Relaxed structures: P6/mmm TaB2(10-12) on Pmn21 Cu2ZnSiS4(110)

3 cells of TaB2(10-12) on 1 of Cu2ZnSiS4(110), with [10-1-1] along [001]; the film is strained by +4.8% and −2.9% in the plane and −0.8% along its normal. The learned potential PET-MAD placed the film on the substrate, for up to three pairs of terminations. DFT then relaxed up to 6 Å on each side of the interface, with the rest of the substrate held and the rest of the film rigid, and the same atoms of each slab alone.

The interface (48 B, 16 Cu, 32 S, 8 Si, 24 Ta and 8 Zn atoms), relaxed in r2SCAN+rVV10:
136
Lattice="6.0986 0 0 0 9.6847 0 0 0 43.2" pbc="T T F"
S 3.768 2.814 6.533
S 0.771 5.22 7.042
Zn 5.893 3.181 7.213
Cu 2.88 4.635 7.462
S 3.729 9.221 7.621
S 0.944 1.41 8.032
Si 3.114 1.481 8.08
Cu 5.805 9.257 8.292
S 4.022 5.851 8.93
Si 0.067 5.767 8.978
S 0.847 7.716 9.38
Cu 3.129 7.932 9.364
S 3.796 2.167 10.037
Cu 6.082 2.218 9.964
S 0.742 4.353 10.451
Zn 3.09 4.367 10.469
Zn 0.041 8.439 11.454
S 3.818 8.405 11.467
Cu 3.031 0.831 11.751
S 0.771 0.943 11.791
Cu 6.08 5.018 12.499
S 3.82 5.072 12.605
S 0.954 7.02 13.005
Si 3.094 7.062 12.958
Si 0.045 1.554 13.717
S 4.003 1.596 13.67
S 0.771 3.543 14.07
Cu 3.031 3.598 14.176
S 3.82 7.673 14.884
Cu 6.08 7.785 14.924
S 0.752 0.226 15.232
Zn 3.087 0.194 15.268
Zn 0.037 4.214 16.207
S 3.802 4.182 16.244
Cu 3.031 6.308 16.552
S 0.771 6.42 16.592
Cu 6.08 0.81 17.3
S 3.82 0.864 17.405
S 0.954 2.812 17.806
Si 3.094 2.854 17.758
Si 0.045 7.031 18.518
S 4.003 7.073 18.47
S 0.771 9.02 18.871
Cu 3.031 9.075 18.977
Cu 6.043 3.646 19.645
S 3.81 3.46 19.693
S 0.753 5.713 20.039
Zn 3.109 5.698 20.122
Zn 6.068 9.672 20.972
S 0.828 2.25 21.201
S 3.767 9.506 21.17
Cu 3.089 1.972 21.291
Cu 5.819 6.537 21.872
S 3.692 6.142 22.301
S 0.889 8.31 22.528
Si 3.007 8.154 22.795
Si 0.147 2.781 23.111
S 4.161 2.499 23.337
S 0.473 4.686 24.199
S 1.37 1.619 24.408
Zn 4.436 0.902 25.035
Cu 3.308 8.254 25.121
S 5.672 8.117 25.224
Cu 4.617 3.793 25.264
Ta 1.007 0.116 26.347
Ta 1.072 3.309 26.269
Ta 1.038 6.498 26.354
B 3.271 0.128 26.708
B 3.296 3.314 26.731
B 3.272 6.52 26.702
B 2.611 4.917 27.005
B 2.591 1.731 27.127
B 2.55 8.138 27.103
Ta 4.859 8.134 27.624
Ta 4.859 1.695 27.693
Ta 4.841 4.923 27.726
B 1.07 1.696 28.073
B 1.066 4.933 28.073
B 1.069 8.134 28.096
B 0.304 0.077 28.531
B 0.315 3.317 28.516
B 0.305 6.532 28.529
Ta 2.614 0.074 29.01
Ta 2.606 3.314 29.029
Ta 2.611 6.542 29.026
B 4.924 0.067 29.464
B 4.93 3.315 29.484
B 4.922 6.563 29.474
B 4.18 1.698 29.941
B 4.175 4.922 29.936
B 4.174 8.153 29.956
Ta 0.392 1.684 30.393
Ta 0.393 4.939 30.401
Ta 0.389 8.155 30.421
B 2.71 1.698 30.879
B 2.711 4.93 30.888
B 2.709 8.155 30.881
B 1.958 0.082 31.332
B 1.953 3.312 31.328
B 1.957 6.536 31.334
Ta 4.274 0.083 31.808
Ta 4.274 3.311 31.808
Ta 4.274 6.54 31.808
B 0.491 0.082 32.259
B 0.491 3.311 32.259
B 0.491 6.539 32.259
B 5.843 1.696 32.712
B 5.843 4.924 32.712
B 5.843 8.153 32.712
Ta 2.044 1.697 33.198
Ta 2.044 4.925 33.198
Ta 2.044 8.153 33.198
B 4.355 1.696 33.646
B 4.355 4.925 33.646
B 4.355 8.153 33.646
B 3.583 0.082 34.102
B 3.583 3.31 34.102
B 3.583 6.538 34.102
Ta 5.932 0.081 34.513
Ta 5.932 3.31 34.513
Ta 5.932 6.538 34.513
B 2.119 0.082 35.179
B 2.119 3.311 35.179
B 2.119 6.539 35.179
B 1.399 1.695 35.651
B 1.399 4.923 35.651
B 1.399 8.152 35.651
Ta 3.763 1.695 35.877
Ta 3.763 4.923 35.877
Ta 3.763 8.151 35.877
B 5.978 1.695 36.453
B 5.978 4.924 36.453
B 5.978 8.152 36.453
B 5.197 0.08 36.697
B 5.197 3.308 36.697
B 5.197 6.537 36.697

The slab of Pmn21 Cu2ZnSiS4(110) alone (16 Cu, 32 S, 8 Si and 8 Zn atoms), relaxed in r2SCAN+rVV10:
64
Lattice="6.0986 0 0 0 9.6847 0 0 0 32" pbc="T T F"
S 3.768 2.814 6.794
S 0.771 5.22 7.302
Zn 5.893 3.181 7.474
Cu 2.88 4.635 7.723
S 3.729 9.221 7.882
S 0.944 1.41 8.292
Si 3.114 1.481 8.341
Cu 5.805 9.257 8.553
Si 0.067 5.767 9.239
S 4.022 5.851 9.191
S 0.847 7.716 9.64
Cu 3.129 7.932 9.625
Cu 6.082 2.218 10.225
S 3.796 2.167 10.298
S 0.742 4.353 10.712
Zn 3.09 4.367 10.73
Zn 0.041 8.439 11.714
S 3.818 8.405 11.728
Cu 3.031 0.831 12.012
S 0.771 0.943 12.052
Cu 6.08 5.018 12.76
S 3.82 5.072 12.866
Si 3.094 7.062 13.218
S 0.954 7.02 13.266
S 4.003 1.596 13.93
Si 0.045 1.554 13.978
S 0.771 3.543 14.331
Cu 3.031 3.598 14.437
S 3.82 7.673 15.145
Cu 6.08 7.785 15.185
S 0.752 0.226 15.493
Zn 3.087 0.194 15.529
Zn 0.037 4.214 16.468
S 3.802 4.182 16.505
Cu 3.031 6.308 16.812
S 0.771 6.42 16.852
Cu 6.08 0.81 17.56
S 3.82 0.864 17.666
Si 3.094 2.854 18.019
S 0.954 2.812 18.067
S 4.003 7.073 18.731
Si 0.045 7.031 18.779
S 0.771 9.02 19.132
Cu 3.031 9.075 19.237
S 3.815 3.432 19.968
Cu 6.077 3.544 20.003
Zn 3.085 5.638 20.276
S 0.762 5.679 20.267
Zn 0.037 0.01 21.269
S 3.789 0.023 21.295
S 0.752 2.213 21.701
Cu 3.023 2.157 21.776
Cu 0.054 6.18 22.366
S 3.883 6.349 22.362
S 0.969 8.234 22.827
Si 3.119 8.302 22.774
Cu 2.781 4.786 23.459
Si 0.083 2.903 23.654
S 4.006 2.961 23.701
S 0.689 4.856 24.086
Cu 5.93 9.425 24.318
Zn 2.847 1.205 24.522
S 3.818 8.851 24.714
S 0.728 1.578 25.213

The strained slab of P6/mmm TaB2(10-12) alone (48 B and 24 Ta atoms), relaxed in r2SCAN+rVV10:
72
Lattice="6.0986 0 0 0 9.6847 0 0 0 24" pbc="T T F"
Ta 1.069 0.075 6.866
Ta 1.069 3.304 6.866
Ta 1.069 6.532 6.866
B 3.356 0.075 7.181
B 2.697 1.69 7.215
B 3.356 3.304 7.181
B 2.697 4.918 7.215
B 3.356 6.532 7.181
B 2.697 8.146 7.215
Ta 4.879 1.689 8.121
Ta 4.879 4.918 8.121
Ta 4.879 8.146 8.121
B 1.114 1.689 8.517
B 1.114 4.918 8.517
B 1.114 8.146 8.517
B 0.332 0.075 9.009
B 0.332 3.304 9.009
B 0.332 6.532 9.009
Ta 2.634 0.075 9.497
Ta 2.634 3.304 9.497
Ta 2.634 6.532 9.497
B 4.943 0.075 9.924
B 4.943 3.304 9.924
B 4.943 6.532 9.924
B 4.191 1.689 10.374
B 4.191 4.918 10.374
B 4.191 8.146 10.374
Ta 0.415 1.689 10.848
Ta 0.415 4.918 10.848
Ta 0.415 8.146 10.848
B 2.73 1.689 11.32
B 2.73 4.918 11.32
B 2.73 8.146 11.32
B 1.982 0.075 11.783
B 1.982 3.304 11.783
B 1.982 6.532 11.783
Ta 4.297 0.076 12.255
Ta 4.297 3.304 12.255
Ta 4.297 6.532 12.255
B 0.514 0.075 12.705
B 0.514 3.303 12.705
B 0.514 6.532 12.705
B 5.866 1.689 13.159
B 5.866 4.917 13.159
B 5.866 8.145 13.159
Ta 2.067 1.69 13.645
Ta 2.067 4.918 13.645
Ta 2.067 8.146 13.645
B 4.378 1.689 14.093
B 4.378 4.917 14.093
B 4.378 8.146 14.093
B 3.606 0.074 14.549
B 3.606 3.302 14.549
B 3.606 6.531 14.549
Ta 5.955 0.074 14.96
Ta 5.955 3.302 14.96
Ta 5.955 6.53 14.96
B 2.142 0.075 15.626
B 2.142 3.303 15.626
B 2.142 6.532 15.626
B 1.421 1.688 16.097
B 1.421 4.916 16.097
B 1.421 8.144 16.097
Ta 3.786 1.688 16.323
Ta 3.786 4.916 16.323
Ta 3.786 8.144 16.323
B 6.001 1.688 16.9
B 6.001 4.916 16.9
B 6.001 8.145 16.9
B 5.22 0.073 17.144
B 5.22 3.301 17.144
B 5.22 6.529 17.144

The interface (48 B, 16 Cu, 32 S, 8 Si, 24 Ta and 8 Zn atoms), relaxed in r2SCAN+rVV10:
136
Lattice="6.0986 0 0 0 9.6847 0 0 0 43.2" pbc="T T F"
S 3.768 2.814 6.696
S 0.771 5.22 7.204
Zn 5.893 3.181 7.376
Cu 2.88 4.635 7.625
S 3.729 9.221 7.784
S 0.944 1.41 8.194
Si 3.114 1.481 8.243
Cu 5.805 9.257 8.455
Si 0.067 5.767 9.141
S 4.022 5.851 9.093
S 0.847 7.716 9.543
Cu 3.129 7.932 9.527
Cu 6.082 2.218 10.127
S 3.796 2.167 10.2
S 0.742 4.353 10.614
Zn 3.09 4.367 10.632
Zn 0.041 8.439 11.616
S 3.818 8.405 11.63
Cu 3.031 0.831 11.914
S 0.771 0.943 11.954
Cu 6.08 5.018 12.662
S 3.82 5.072 12.768
Si 3.094 7.062 13.12
S 0.954 7.02 13.168
S 4.003 1.596 13.832
Si 0.045 1.554 13.88
S 0.771 3.543 14.233
Cu 3.031 3.598 14.339
S 3.82 7.673 15.047
Cu 6.08 7.785 15.087
S 0.752 0.226 15.395
Zn 3.087 0.194 15.431
Zn 0.037 4.214 16.37
S 3.802 4.182 16.407
Cu 3.031 6.308 16.714
S 0.771 6.42 16.754
Cu 6.08 0.81 17.462
S 3.82 0.864 17.568
Si 3.094 2.854 17.921
S 0.954 2.812 17.969
S 4.003 7.073 18.633
Si 0.045 7.031 18.681
S 0.771 9.02 19.034
Cu 3.031 9.075 19.139
S 3.853 3.508 19.797
Cu 0.01 3.651 19.847
Zn 3.094 5.688 20.276
S 0.753 5.755 20.27
S 3.817 0.004 21.14
Zn 0.071 0.028 21.198
Cu 3.068 2.118 21.448
S 0.821 2.26 21.468
Cu 0.053 6.203 22.493
S 3.853 6.36 22.46
Si 3.12 8.334 22.645
S 0.979 8.264 22.825
S 4.119 3.285 23.09
Si 0.119 3.008 23.364
S 0.899 4.811 24.147
S 3.99 9.47 24.232
Cu 3.317 5.211 24.512
S 0.937 1.517 24.674
Zn 3.164 2.046 24.722
Cu 0.182 9.064 24.815
B 4.532 9.067 26.027
B 4.502 5.92 26.122
B 4.529 2.726 26.273
B 3.769 4.338 26.415
B 3.796 7.465 26.531
B 3.829 1.179 26.619
Ta 0.012 1.137 27.036
Ta 6.06 4.344 27.012
Ta 6.06 7.499 27.062
B 2.296 7.53 27.328
B 2.332 1.087 27.428
B 2.31 4.318 27.379
B 1.586 2.719 27.821
B 1.577 5.925 27.784
B 1.578 9.155 27.783
Ta 3.873 5.924 28.433
Ta 3.88 9.155 28.364
Ta 3.889 2.698 28.483
B 0.099 2.714 28.818
B 0.095 5.907 28.811
B 0.098 9.158 28.775
B 5.437 1.086 29.3
B 5.432 4.316 29.286
B 5.438 7.542 29.278
Ta 1.639 1.081 29.787
Ta 1.647 4.312 29.781
Ta 1.642 7.544 29.777
B 3.962 1.073 30.24
B 3.96 7.547 30.221
B 3.962 4.32 30.264
B 3.196 2.698 30.72
B 3.194 5.931 30.703
B 3.196 9.153 30.686
Ta 5.509 5.926 31.144
Ta 5.514 9.151 31.142
Ta 5.516 2.697 31.15
B 1.728 2.7 31.628
B 1.728 5.928 31.628
B 1.728 9.156 31.628
B 0.991 1.085 32.081
B 0.991 4.313 32.081
B 0.991 7.541 32.081
Ta 3.298 1.085 32.57
Ta 3.298 4.313 32.57
Ta 3.298 7.541 32.57
B 5.617 1.085 33.014
B 5.617 4.313 33.014
B 5.617 7.541 33.014
B 4.861 2.699 33.465
B 4.861 5.927 33.465
B 4.861 9.156 33.465
Ta 1.072 2.698 33.908
Ta 1.072 5.926 33.908
Ta 1.072 9.154 33.908
B 3.378 2.699 34.404
B 3.378 5.927 34.404
B 3.378 9.155 34.404
B 2.611 1.084 34.873
B 2.611 4.313 34.873
B 2.611 7.541 34.873
Ta 4.957 1.085 35.273
Ta 4.957 4.314 35.273
Ta 4.957 7.542 35.273
B 1.091 1.083 36.083
B 1.091 4.311 36.083
B 1.091 7.54 36.083
B 0.414 2.695 36.206
B 0.414 5.923 36.206
B 0.414 9.152 36.206
Ta 2.705 2.698 36.556
Ta 2.705 5.927 36.556
Ta 2.705 9.155 36.556

The strained slab of P6/mmm TaB2(10-12) alone (48 B and 24 Ta atoms), relaxed in r2SCAN+rVV10:
72
Lattice="6.0986 0 0 0 9.6847 0 0 0 24" pbc="T T F"
B 4.6 2.711 6.809
B 4.6 5.94 6.81
B 4.6 9.168 6.81
B 3.829 1.097 7.058
B 3.829 4.325 7.058
B 3.829 7.554 7.058
Ta 6.061 1.097 7.653
Ta 6.061 4.326 7.653
Ta 6.061 7.554 7.653
B 2.317 1.097 7.891
B 2.317 4.325 7.891
B 2.317 7.554 7.891
B 1.592 2.711 8.373
B 1.592 5.94 8.373
B 1.592 9.168 8.373
Ta 3.869 2.711 9.019
Ta 3.869 5.94 9.019
Ta 3.869 9.168 9.019
B 0.115 2.711 9.401
B 0.115 5.94 9.401
B 0.115 9.168 9.401
B 5.436 1.097 9.859
B 5.436 4.325 9.859
B 5.436 7.554 9.859
Ta 1.652 1.097 10.37
Ta 1.652 4.326 10.37
Ta 1.652 7.554 10.37
B 3.977 1.097 10.836
B 3.977 4.325 10.836
B 3.977 7.554 10.836
B 3.213 2.711 11.289
B 3.213 5.94 11.289
B 3.213 9.168 11.289
Ta 5.529 2.711 11.733
Ta 5.529 5.939 11.733
Ta 5.529 9.168 11.733
B 1.743 2.712 12.217
B 1.743 5.94 12.217
B 1.743 9.168 12.217
B 1.006 1.097 12.669
B 1.006 4.325 12.669
B 1.006 7.553 12.669
Ta 3.313 1.097 13.158
Ta 3.313 4.325 13.158
Ta 3.313 7.554 13.158
B 5.632 1.097 13.602
B 5.632 4.325 13.602
B 5.632 7.554 13.602
B 4.876 2.711 14.053
B 4.876 5.94 14.053
B 4.876 9.168 14.053
Ta 1.087 2.71 14.497
Ta 1.087 5.938 14.497
Ta 1.087 9.167 14.497
B 3.393 2.711 14.992
B 3.393 5.94 14.992
B 3.393 9.168 14.992
B 2.626 1.097 15.461
B 2.626 4.325 15.461
B 2.626 7.553 15.461
Ta 4.972 1.098 15.861
Ta 4.972 4.326 15.861
Ta 4.972 7.554 15.861
B 1.106 1.095 16.671
B 1.106 4.324 16.671
B 1.106 7.552 16.671
B 0.429 2.708 16.794
B 0.429 5.936 16.794
B 0.429 9.164 16.794
Ta 2.72 2.711 17.145
Ta 2.72 5.939 17.145
Ta 2.72 9.167 17.145
